Relaxed structures: amorphous SiO2/HfO2 with an oxide layer of 50% B and 50% Te

Each slab has the added oxide between SiO2 below and HfO2 above. Learned potentials melted, quenched and relaxed it. DFT then relaxed only its middle, for up to 12 steps.

A slab (B4Hf24O110Si24Te4), relaxed in r2SCAN:
166
Lattice="10.5 0 0 0 10.5 0 0 0 29" pbc="T T F"
O 6.674 5.241 5.104
O 9.338 4.465 5.245
O 5.724 2.921 5.348
O 8.583 6.984 5.334
O 5.652 0.36 5.478
O 0.932 2.723 5.621
O 3.814 4.537 5.559
O 0.122 8.522 5.576
O 7.84 9.416 5.572
Si 8.158 5.497 5.734
O 5.369 8.294 5.724
O 1.144 0.239 5.819
Si 5.435 4.437 5.803
O 3.397 1.702 5.911
O 3.029 6.829 5.94
Si 9.041 8.372 5.99
Si 5.002 1.686 6.094
Si 6.322 9.556 6.138
Si 0.051 3.935 6.199
Si 1.845 1.586 6.321
O 1.177 5.092 6.421
Si 1.333 9.261 6.422
Si 2.759 5.348 6.522
O 2.973 9.179 6.465
Si 4.019 7.942 6.556
O 5.596 4.886 7.365
O 8.157 5.403 7.361
O 5.412 1.902 7.639
O 9.838 3.473 7.593
O 8.956 8.503 7.612
O 6.14 9.698 7.756
O 1.737 1.59 7.941
O 4.577 7.365 7.993
O 0.969 8.95 7.979
O 3.217 5.222 8.105
Si 8.679 4.283 8.412
Si 4.744 5.787 8.418
Si 9.995 9.21 8.624
O 9.903 0.354 8.674
O 7.448 3.324 8.87
Si 6.333 2.072 8.954
Si 0.685 1.267 9.169
O 6.96 0.824 9.829
O 8.908 5.105 9.82
O 0.177 2.661 9.953
O 5.269 2.776 10
O 5.095 5.5 9.958
O 10.061 8.657 10.105
O 1.426 0.434 10.397
O 0.8 6.412 10.417
Te 2.274 5.261 10.736
Si 5.426 4.142 10.806
Si 0.472 7.871 11.127
Si 7.068 10.487 11.206
Si 8.285 5.003 11.33
O 7.622 8.941 11.317
Si 0.062 3.134 11.519
O 6.835 4.315 11.505
O 2.919 2.089 11.626
O 1.943 8.308 11.666
Si 1.75 0.981 11.9
O 4.224 4.002 11.915
O 1.225 4.256 11.865
O 5.656 0.073 12.046
O 9.237 3.88 12.038
O 8.082 6.429 12.064
O 8.161 0.79 12.15
O 2.997 6.255 12.152
B 3.899 2.698 12.304
O 0.44 1.844 12.39
O 10.042 7.902 12.435
Si 8.392 8.005 12.456
B 2.395 7.417 12.606
O 2.16 0.039 13.109
O 4.587 2.149 13.328
Si 5.368 0.728 13.502
B 8.046 0.845 13.491
O 2.199 7.52 13.939
O 8.066 8.553 13.93
O 6.857 1.13 14.129
O 9.158 0.624 14.281
O 4.576 10.295 14.537
B 9.755 1.605 15.083
O 1.161 4.618 15.103
O 5.554 7.382 15.145
Hf 2.05 10.467 15.09
O 0.618 1.562 15.177
Te 1.064 6.504 15.236
O 0.392 9.263 15.368
Te 5.971 5.588 15.536
O 8.984 2.456 15.762
Te 9.027 9.042 15.902
Hf 5.141 9.073 16.135
O 2.859 1.572 16.186
O 7.727 5.982 16.18
O 7.041 9.925 16.184
O 3.052 9.281 16.332
Hf 1.465 3.049 16.419
O 2.463 6.569 16.373
O 5.896 2.538 16.565
Hf 7.492 1.399 16.692
O 9.368 0.053 17.147
O 5.001 5.331 17.058
O 3.012 3.803 17.491
Hf 4.293 2.216 17.623
O 4.834 0.118 17.701
Si 8.398 5.902 17.724
O 9.641 7.012 17.662
O 4.683 7.887 17.784
O 8.995 4.421 17.905
O 0.512 2.53 17.986
Hf 3.172 5.83 18.201
Hf 3.082 9.354 18.41
O 1.615 0.119 18.647
O 7.411 1.279 18.614
O 7.208 6.324 18.708
O 2.084 7.689 18.799
O 1.33 5.271 18.894
Hf 10.245 0.493 19.057
Hf 10.319 3.968 19.355
Hf 0.205 7.3 19.434
O 6.899 9.091 19.433
Hf 5.816 7.452 19.473
Hf 5.95 0.295 19.55
O 4.537 1.947 19.557
O 4.276 5.97 19.815
O 9.87 9.145 19.776
O 9.602 2.155 19.982
O 9.553 5.772 20.02
O 4.337 9.273 19.966
O 0.322 0.446 21.568
O 5.57 0.437 21.563
O 5.564 3.941 21.558
O 0.316 3.954 21.565
O 5.572 7.436 21.566
O 0.323 7.46 21.575
O 3.041 0.444 21.76
O 8.291 0.445 21.764
O 3.035 3.943 21.751
O 8.287 3.95 21.758
O 3.042 7.446 21.763
O 8.293 7.449 21.77
Hf 4.151 2.195 22.04
Hf 9.401 2.199 22.045
Hf 4.155 5.693 22.041
Hf 4.157 9.194 22.047
Hf 9.405 5.699 22.054
Hf 9.409 9.199 22.059
Hf 1.567 3.947 23.148
Hf 6.813 3.943 23.146
Hf 1.568 0.448 23.153
Hf 6.817 0.442 23.151
Hf 1.573 7.449 23.158
Hf 6.818 7.441 23.154
O 0.267 2.206 23.519
O 5.516 2.194 23.517
O 0.274 5.703 23.528
O 5.52 5.686 23.52
O 0.273 9.207 23.539
O 5.521 9.19 23.524
O 2.711 2.198 23.57
O 7.958 2.195 23.57
O 2.717 5.693 23.569
O 7.963 5.692 23.579
O 2.716 9.199 23.575
O 7.963 9.195 23.581

A slab (B4Hf24O110Si24Te4), relaxed in r2SCAN:
166
Lattice="10.5 0 0 0 10.5 0 0 0 29" pbc="T T F"
O 4.896 7.964 5.147
O 9.456 5.36 5.151
O 6.75 5.894 5.173
O 4.37 0.25 5.448
O 0.571 7.324 5.448
O 1.628 4.806 5.534
O 2.514 9.02 5.549
O 4.18 5.397 5.605
Si 5.356 6.507 5.766
O 6.089 2.103 5.914
O 3.513 2.834 5.892
Si 0.357 5.767 5.887
Si 4.083 9.208 5.871
O 0.042 10.028 5.902
Si 8.049 5.33 5.978
Si 1.043 8.726 6.108
Si 3.06 4.377 6.206
Si 4.574 1.642 6.265
O 7.927 3.803 6.486
O 8.487 1.21 6.683
Si 7.349 2.369 6.895
Si 9.803 0.37 7.105
O 8.207 6.273 7.298
O 5.62 6.753 7.349
O 0.142 5.611 7.507
O 4.476 9.098 7.452
O 1.114 8.47 7.7
O 0.369 1.413 7.81
O 2.906 4.525 7.829
O 4.504 1.344 7.87
O 9.441 9.755 8.234
Si 4.758 7.742 8.286
O 6.78 2.412 8.431
Si 9.351 6.058 8.412
O 3.315 7.041 8.453
Si 0.017 8.71 8.858
Si 5.515 1.582 9.104
Si 2.947 5.591 9.075
O 9.595 7.441 9.187
Si 0.656 1.861 9.308
O 1.037 3.393 9.328
O 9.406 4.963 9.611
O 5.356 8.077 9.723
O 6.2 0.278 9.805
O 1.546 5.752 9.891
O 1.811 0.954 9.975
O 9.798 1.704 10.182
O 4.537 2.189 10.236
Si 0.411 4.615 10.168
O 4.123 5.248 10.164
O 0.874 9.045 10.185
Si 1.53 10.252 11.032
O 8.444 10.288 11.247
Si 5.386 7.888 11.32
Si 6.845 10.463 11.251
Si 9.535 0.928 11.564
Si 4.83 5.266 11.64
O 6.011 6.398 11.606
Si 4.167 2.69 11.722
O 0.292 4.271 11.735
O 2.713 3.42 11.799
O 6.301 9.084 11.876
O 2.861 10.08 11.909
O 5.365 3.783 11.985
O 0.367 0.202 12.081
O 3.994 7.91 12.129
O 6.545 1.252 12.202
O 9.044 2.036 12.651
Si 1.432 3.746 12.784
O 3.856 5.563 12.893
O 4.155 1.656 12.958
Si 3.438 7.04 13.417
O 1.086 2.41 13.584
O 1.815 7.178 13.55
Te 2.974 0.37 13.746
Te 7.496 1.969 13.709
O 1.479 4.87 13.948
B 1.05 6.172 14.128
O 7.799 0.333 14.465
Te 7.348 7.596 14.499
O 4.461 10.119 14.497
O 4.116 7.368 14.814
O 10.457 6.425 14.87
O 2.982 2.196 15.482
O 7.239 6.067 15.542
O 8.697 8.425 15.505
O 6.284 8.799 15.46
Hf 0.715 2.038 15.554
O 9.338 2.767 15.57
O 0.396 0.128 15.741
O 2.416 9.443 15.965
O 5.274 4.095 16.147
Te 4.739 2.294 16.157
B 1.086 9.526 16.238
Hf 4.318 8.79 16.278
Hf 7.44 10.256 16.5
B 8.42 2.874 16.618
Hf 9.864 6.994 16.677
O 7.631 1.775 16.851
O 0.455 8.561 16.963
O 5.502 10.413 17.183
O 8.287 4.072 17.282
Hf 6.272 5.405 17.346
O 5.328 7.222 17.328
O 1.115 2.352 17.421
O 0.611 5.761 17.594
O 4.32 2.235 18.001
O 8.231 9.366 18.003
O 8.187 6.53 18.084
O 3.694 8.919 18.376
O 4.564 5.237 18.577
Hf 4.728 0.108 19.181
O 6.612 4.09 19.164
Hf 4.586 7.296 19.234
Hf 1.238 2.229 19.299
Hf 8.541 4.735 19.305
Hf 1.195 5.391 19.401
O 10.242 3.67 19.496
Hf 7.896 8.228 19.545
Hf 4.711 3.505 19.625
O 2.527 3.779 19.603
O 6.004 9.043 19.625
O 10.307 0.765 19.866
O 2.858 1.046 19.905
O 5.893 1.525 19.947
O 2.73 6.612 19.928
O 9.811 6.228 19.984
O 6.46 6.642 19.956
O 9.906 8.903 20.166
B 0.085 10.002 20.331
O 1.03 5.022 21.541
O 4.536 5.023 21.543
O 8.03 5.019 21.545
O 1.029 10.272 21.541
O 4.539 10.272 21.542
O 8.03 10.27 21.545
O 1.029 2.295 21.734
O 4.532 2.297 21.735
O 8.029 2.295 21.741
O 1.031 7.546 21.733
O 4.534 7.547 21.737
O 8.032 7.545 21.739
Hf 2.781 1.183 22.025
Hf 6.28 1.179 22.03
Hf 9.779 1.18 22.027
Hf 2.782 6.433 22.025
Hf 6.282 6.43 22.029
Hf 9.78 6.431 22.026
Hf 1.03 3.766 23.123
Hf 4.531 3.766 23.125
Hf 8.03 3.766 23.128
Hf 1.033 9.016 23.123
Hf 4.535 9.016 23.125
Hf 8.033 9.015 23.128
O 2.779 2.619 23.549
O 2.78 5.059 23.495
O 6.28 5.056 23.502
O 9.779 5.058 23.499
O 2.782 10.309 23.493
O 6.282 10.306 23.504
O 9.781 10.308 23.5
O 6.278 2.616 23.555
O 9.781 2.618 23.552
O 2.782 7.869 23.55
O 6.283 7.865 23.554
O 9.784 7.868 23.551

A slab (B4Hf24O110Si24Te4), relaxed in r2SCAN:
166
Lattice="10.5 0 0 0 10.5 0 0 0 29" pbc="T T F"
O 3.771 7.743 5.114
O 9.585 5.311 5.218
O 9.465 2.635 5.341
O 9.933 0.17 5.393
O 1.26 6.575 5.392
O 5.697 9.625 5.395
O 1.648 9.165 5.492
O 7.476 1.032 5.755
Si 2.315 7.725 5.811
O 9.752 8.157 5.771
O 6.062 6.858 5.886
Si 5.131 8.196 5.902
Si 10.224 6.617 5.956
Si 9.016 1.282 6.109
O 4.958 1.707 6.092
Si 9.757 3.975 6.146
Si 0.182 9.459 6.108
Si 6.038 0.501 6.218
O 5.662 4.224 6.46
O 0.708 3.971 6.863
Si 4.71 3.021 7.03
O 3.136 3.356 7.058
Si 5.891 5.716 7.06
O 8.655 4.036 7.335
O 2.402 7.455 7.421
O 9.818 6.382 7.528
O 4.741 8.423 7.472
O 9.345 1.273 7.73
O 0.458 9.829 7.684
O 6.136 0.165 7.778
Si 1.774 3.389 7.928
O 4.539 5.926 7.951
O 7.151 5.95 8.049
Si 8.667 5.42 8.169
Si 3.788 7.325 8.228
O 1.317 1.88 8.359
Si 0.189 0.711 8.518
O 5.104 2.772 8.574
O 1.56 4.369 9.225
Si 6.199 10.492 9.367
O 9.371 5.101 9.622
O 3.53 7.704 9.755
O 7.293 9.387 9.847
O 4.772 10.025 9.943
O 10.307 0.188 9.987
O 6.576 1.379 10.116
Si 5.689 2.736 10.079
Si 0.317 4.684 10.268
O 2.259 10.014 10.32
Si 3.593 9.128 10.522
O 6.671 3.942 10.587
O 4.414 2.655 11.057
O 0.099 3.28 11.087
Si 0.848 10.105 11.088
O 0.803 5.928 11.224
O 6.751 7.155 11.448
O 0.562 8.613 11.655
Te 7.55 8.725 11.65
B 6.714 4.389 11.889
O 3.724 8.644 12.071
O 0.745 0.765 12.205
Si 0.718 2.395 12.298
Si 0.594 7.112 12.302
Si 3.729 2.263 12.464
O 2.236 2.877 12.498
O 3.75 0.67 12.571
O 5.522 4.594 12.55
O 7.87 4.394 12.659
O 6.234 9.839 12.719
O 9.617 6.967 12.96
Te 4.486 9.557 13.528
O 10.321 2.697 13.605
O 1.62 6.985 13.569
B 5.375 3.885 13.726
O 4.442 2.909 13.788
O 5.048 7.687 14.052
Si 7.72 4.648 14.277
Si 9.145 7.179 14.504
O 7.87 6.216 14.644
O 6.287 4.04 14.733
O 8.825 8.697 14.817
Si 1.42 7.135 15.189
B 5.695 7.638 15.229
O 8.803 3.945 15.261
Te 7.554 10.213 15.45
Te 10.481 3.126 15.468
O 10.356 6.644 15.489
O 1.551 8.725 15.504
O 6.27 8.824 15.772
O 9.724 1.512 16.005
O 5.72 6.545 16.017
O 6.189 0.962 16.064
O 2.418 6.275 16.102
O 2.235 0.395 16.16
B 1.448 9.81 16.324
O 8.138 10.11 17.314
O 0.624 9.813 17.474
O 10.348 4.37 17.557
O 4.235 2.409 17.839
Hf 6.138 6.556 17.906
O 7.996 7.522 17.85
O 4.322 7.765 17.888
O 4.394 10.408 17.922
Hf 2.691 1.009 18.034
Hf 9.623 0.979 18.027
Hf 5.971 1.208 17.978
O 0.89 2.03 17.995
O 7.885 2.109 18.034
Hf 2.82 6.409 18.064
O 0.831 7.117 18.136
O 7.522 5.07 18.259
Hf 9.5 6.116 18.264
O 4.673 5.279 18.48
O 2.346 4.751 19.131
Hf 0.711 3.584 19.316
Hf 7.903 8.921 19.331
Hf 7.965 3.538 19.421
Hf 4.132 3.627 19.418
Hf 0.813 8.765 19.354
Hf 4.386 9.045 19.394
O 2.456 10.053 19.442
O 6.314 10.208 19.418
O 9.612 10.049 19.502
O 9.605 2.255 19.837
O 6.035 2.69 19.769
O 9.612 4.861 19.848
O 6.126 7.636 19.794
O 2.576 2.322 19.872
O 9.545 7.546 19.885
O 2.653 7.582 19.851
O 0.83 3.504 21.507
O 4.335 3.503 21.501
O 7.834 3.505 21.504
O 0.835 8.755 21.517
O 4.336 8.756 21.517
O 7.838 8.758 21.518
O 0.834 0.977 21.704
O 4.334 0.976 21.704
O 7.834 0.977 21.711
O 0.836 6.229 21.705
O 4.335 6.229 21.7
O 7.835 6.232 21.706
Hf 2.584 2.094 21.987
Hf 6.084 2.092 21.989
Hf 9.583 2.095 21.993
Hf 2.586 7.346 21.998
Hf 6.085 7.347 21.997
Hf 9.586 7.347 21.999
Hf 0.834 4.758 23.091
Hf 4.334 4.756 23.086
Hf 7.833 4.756 23.089
Hf 0.834 10.011 23.1
Hf 4.334 10.011 23.101
Hf 7.834 10.009 23.104
O 2.584 0.66 23.522
O 6.081 0.658 23.525
O 9.585 0.66 23.526
O 2.585 3.465 23.456
O 6.083 3.462 23.458
O 9.581 3.464 23.464
O 2.586 5.905 23.519
O 6.082 5.904 23.518
O 9.584 5.905 23.519
O 2.584 8.717 23.471
O 6.086 8.714 23.473
O 9.587 8.717 23.474

A slab (B4Hf24O110Si24Te4), relaxed in r2SCAN:
166
Lattice="10.5 0 0 0 10.5 0 0 0 29" pbc="T T F"
O 0.125 0.099 5.061
O 0.422 7.996 5.119
O 2.744 9.601 5.268
O 8.546 9.056 5.365
O 8.246 1.367 5.486
Si 1.164 9.407 5.527
O 8.871 6.288 5.629
O 7.656 3.997 5.67
Si 9.131 0.048 5.768
Si 9.46 7.758 5.849
O 4.395 0.877 6.218
O 6.388 6.367 6.205
O 4.925 8.612 6.283
Si 7.702 5.45 6.404
Si 7.792 2.586 6.476
Si 3.871 9.848 6.453
O 3.899 6.18 6.926
O 3.931 3.467 7.029
Si 5.206 7.167 6.966
O 6.352 2.299 7.129
O 1.158 9.436 7.139
Si 4.771 2.083 7.261
O 9.299 10.493 7.398
O 9.624 7.905 7.484
O 8.867 2.793 7.687
Si 3.706 4.853 7.861
Si 10.282 9.322 7.945
O 7.91 5.144 8.01
O 3.472 9.816 8.041
O 5.641 7.363 8.531
O 2.251 5.004 8.56
O 4.45 1.598 8.774
Si 8.786 3.986 8.798
O 10.301 4.32 9.147
O 4.752 5.025 9.127
Si 3.617 0.325 9.243
O 10.41 9.547 9.527
O 2.165 0.88 9.627
Si 1.26 4.545 9.777
Si 5.208 6.436 9.836
O 7.884 3.615 10.069
O 8.881 1.234 10.171
O 4.404 10.154 10.474
O 1.708 3.218 10.646
Si 9.848 0.043 10.675
O 3.935 7.12 10.663
O 1.068 5.773 10.805
Si 1.811 1.628 11.024
O 6.314 6.19 11.014
Si 8.216 2.407 11.079
O 0.517 0.798 11.493
O 6.873 1.808 11.719
O 9.014 9.659 11.7
Si 4.068 10.462 12.022
O 3.008 1.208 12.067
O 9.261 2.997 12.147
Si 3.628 7.456 12.23
Si 0.776 6.22 12.324
O 10.178 7.404 12.408
Si 6.485 6.616 12.613
O 7.461 7.909 12.597
O 3.458 9.056 12.578
Si 8.972 8.444 12.735
O 5.372 0.394 12.85
B 6.165 1.522 12.828
O 2.26 6.763 12.814
O 4.934 6.975 13.082
O 0.181 4.991 13.2
Si 10.189 3.448 13.382
O 1.006 2.52 13.454
O 7.131 5.622 13.693
O 6.252 2.318 13.908
O 9.164 9.039 14.226
O 3.807 1.848 14.737
O 9.245 3.246 14.724
O 0.061 0.344 14.912
Hf 1.86 1.709 15.011
Si 5.201 2.478 15.146
B 10.037 9.607 15.094
O 2.197 3.892 15.427
O 5.03 4.1 15.439
O 2.485 10.267 15.561
Te 3.497 8.751 15.748
Te 3.468 5.152 15.776
Te 7.723 5.452 15.788
O 9.101 6.778 15.812
Te 9.12 1.842 16.074
O 10.246 8.882 16.289
O 5.204 9.289 16.275
O 5.889 1.875 16.443
O 0.448 2.378 16.396
O 6.222 6.422 16.443
B 9.414 7.704 16.873
O 2.635 8.254 17.439
O 8.484 2.878 17.532
O 8.176 8.167 17.591
O 3.748 5.601 17.668
O 10.129 0.529 17.923
O 2.725 3.157 17.898
O 8.025 5.34 17.9
Hf 6.401 9.181 17.944
O 7.508 0.395 18.032
O 10.316 7.35 17.99
O 2.086 0.496 18.115
Hf 0.819 9.344 18.157
Hf 6.095 1.898 18.418
Hf 0.97 2.285 18.401
O 5.587 3.877 18.426
Hf 6.009 5.799 18.459
O 0.258 4.29 18.568
O 5.052 0.048 18.655
O 5.181 7.762 18.736
Hf 3.346 7.227 19.345
Hf 8.753 4.005 19.404
B 0.563 5.308 19.412
Hf 3.676 3.87 19.457
Hf 8.849 7.5 19.547
Hf 3.386 0.518 19.612
Hf 8.838 0.509 19.557
O 10.038 9.241 19.738
O 9.926 2.247 19.803
O 1.85 5.679 19.79
O 4.639 2.126 19.866
O 2.328 9.066 19.87
O 7.406 9.089 19.934
O 7.438 2.244 19.956
O 4.5 5.699 19.989
O 7.339 5.834 20.05
O 2.138 2.193 20.101
O 9.951 5.763 20.078
O 3.27 0.44 21.644
O 3.27 3.947 21.649
O 3.269 7.439 21.646
O 8.522 0.441 21.656
O 8.521 3.943 21.657
O 8.522 7.438 21.656
O 0.743 0.44 21.842
O 5.994 0.441 21.846
O 0.74 3.943 21.836
O 5.995 3.942 21.846
O 0.739 7.437 21.842
O 5.994 7.441 21.849
Hf 1.859 2.192 22.124
Hf 7.112 2.191 22.137
Hf 1.86 5.691 22.129
Hf 7.112 5.693 22.14
Hf 1.858 9.189 22.126
Hf 7.11 9.191 22.138
Hf 4.52 0.44 23.23
Hf 9.777 0.439 23.237
Hf 4.524 3.941 23.234
Hf 9.778 3.94 23.238
Hf 4.519 7.44 23.235
Hf 9.775 7.438 23.24
O 3.227 2.192 23.598
O 8.482 2.191 23.611
O 3.226 5.699 23.607
O 8.479 5.696 23.617
O 3.227 9.192 23.599
O 8.483 9.192 23.609
O 0.424 2.193 23.653
O 5.668 2.191 23.658
O 0.424 5.686 23.66
O 5.668 5.689 23.662
O 0.425 9.187 23.659
O 5.668 9.191 23.662

A slab (B4Hf24O110Si24Te4), relaxed in r2SCAN:
166
Lattice="10.5 0 0 0 10.5 0 0 0 29" pbc="T T F"
O 7.008 1.477 5.125
O 7.602 4.289 5.158
O 7.91 9.407 5.211
O 3.692 1.853 5.326
O 3.615 4.779 5.426
O 8.846 6.849 5.384
O 2.352 7.379 5.501
O 5.194 10.15 5.529
O 0.074 8.82 5.734
O 2.514 9.981 5.828
Si 6.789 10.482 5.77
Si 7.038 2.917 5.895
Si 9.007 8.393 5.937
Si 7.943 5.652 6.031
Si 3.836 0.393 6.08
Si 3.943 3.288 6.08
Si 2.973 6.073 6.248
Si 1.629 8.667 6.222
O 6.534 6.389 6.343
O 5.534 3.272 6.436
O 1.665 5.462 7
O 8.116 2.613 7.061
O 2.869 3.189 7.31
O 4.109 6.675 7.254
O 8.678 5.124 7.395
O 6.96 10.434 7.391
O 8.649 8.45 7.535
O 0.127 3.354 7.614
O 3.984 0.674 7.685
Si 5.672 6.67 7.674
Si 1.584 4.051 7.778
O 1.655 8.47 7.848
Si 9.042 3.619 7.909
Si 7.398 9.168 8.311
O 6.181 8.06 8.37
O 5.913 5.393 8.642
Si 3.769 0.896 9.273
O 8.294 3.758 9.342
O 1.562 4.439 9.427
Si 1.942 8.217 9.399
O 2.181 1.241 9.496
O 4.805 2.075 9.65
Si 7.01 4.765 9.712
O 1.012 6.966 9.704
O 3.527 7.91 9.73
O 7.889 9.491 9.771
O 1.39 9.433 10.336
O 4.191 10.22 10.338
O 10.051 0.826 10.372
O 7.363 1.552 10.415
O 7.697 6.031 10.386
Si 1.136 5.596 10.527
Si 1.155 0.523 10.551
Si 5.96 2.292 10.755
O 6.18 3.883 10.794
Si 4.379 8.694 10.912
Si 8.682 1.1 11.249
O 10.165 5.482 11.234
O 5.989 8.587 11.293
Si 7.584 8.968 11.273
Si 8.726 6.162 11.641
O 2.26 5.837 11.691
O 8.651 7.831 11.72
O 1.635 1 12.015
O 8.126 10.29 12.101
O 5.414 1.621 12.155
O 3.632 8.141 12.249
O 9.096 2.26 12.277
Si 2.667 6.939 12.842
O 8.163 5.561 12.988
O 1.306 7.67 13.359
Si 1.818 1.694 13.474
O 3.249 2.606 13.499
B 9.63 2.655 13.466
O 0.491 2.615 13.726
Te 10.394 8.817 13.864
Te 4.97 1.859 13.96
O 6.205 3.248 14.121
O 3.254 6.182 14.121
O 5.603 6.16 14.139
O 9.284 7.489 14.398
O 1.987 0.532 14.544
O 8.789 2.962 14.489
Hf 7.47 6.484 14.689
B 4.449 5.956 14.792
B 7.421 3.267 15.053
O 6.7 8.422 15.16
O 0.241 9.319 15.623
O 7.53 4.544 15.651
O 7.221 2.098 15.993
Te 8.857 1.119 16.103
O 4.406 5.511 16.093
Hf 1.81 10.366 16.487
O 7.893 6.79 16.726
O 2.904 8.805 16.714
O 2.669 1.636 16.96
Hf 6.859 8.551 17.035
O 8.207 10.164 17.19
O 9.495 1.888 17.65
O 10.162 4.587 17.553
Hf 8.188 4.978 17.64
O 5.344 9.79 17.728
Hf 4.514 5.139 18.01
B 2.647 2.435 18.052
O 3.394 3.568 18.137
O 6.279 4.06 18.116
O 0.55 10.337 18.113
O 5.483 7.195 18.166
Hf 3.727 8.463 18.449
O 2.825 6.403 18.495
Te 1 6.816 18.956
O 1.719 2.182 19.082
Hf 10.469 3.386 19.086
O 3.279 10.372 19.108
O 8.002 6.23 19.208
Hf 8.879 0.041 19.253
O 8.51 3.686 19.321
O 7.314 9.091 19.405
O 7.242 1.3 19.477
Hf 5.551 0.102 19.562
O 1.93 8.354 19.7
Hf 1.405 0.033 19.883
Hf 6.605 3.286 19.945
O 0.614 5.281 20.044
Hf 6.565 7.173 20.018
O 5.367 5.331 20.144
O 10.066 1.521 20.179
O 4.984 1.962 20.194
O 4.926 8.717 20.246
O 10.048 9.21 20.197
O 3.169 0.087 21.823
O 8.418 0.069 21.822
O 3.169 3.58 21.816
O 8.419 3.57 21.817
O 3.168 7.089 21.82
O 8.418 7.073 21.82
O 0.448 0.08 22.018
O 5.698 0.078 22.016
O 0.448 3.577 22.018
O 5.698 3.577 22.012
O 0.446 7.082 22.02
O 5.698 7.081 22.014
Hf 4.583 1.828 22.301
Hf 9.834 1.827 22.304
Hf 4.586 5.329 22.298
Hf 9.836 5.326 22.303
Hf 4.581 8.83 22.305
Hf 9.832 8.829 22.307
Hf 1.919 0.082 23.41
Hf 7.167 0.073 23.407
Hf 1.923 3.58 23.405
Hf 7.171 3.572 23.402
Hf 1.921 7.083 23.407
Hf 7.169 7.073 23.405
O 0.773 1.832 23.834
O 3.216 1.836 23.778
O 6.022 1.826 23.829
O 8.463 1.821 23.775
O 0.778 5.332 23.829
O 3.219 5.333 23.77
O 6.025 5.326 23.826
O 8.468 5.317 23.775
O 0.771 8.835 23.836
O 3.214 8.834 23.78
O 6.021 8.826 23.833
O 8.463 8.818 23.781
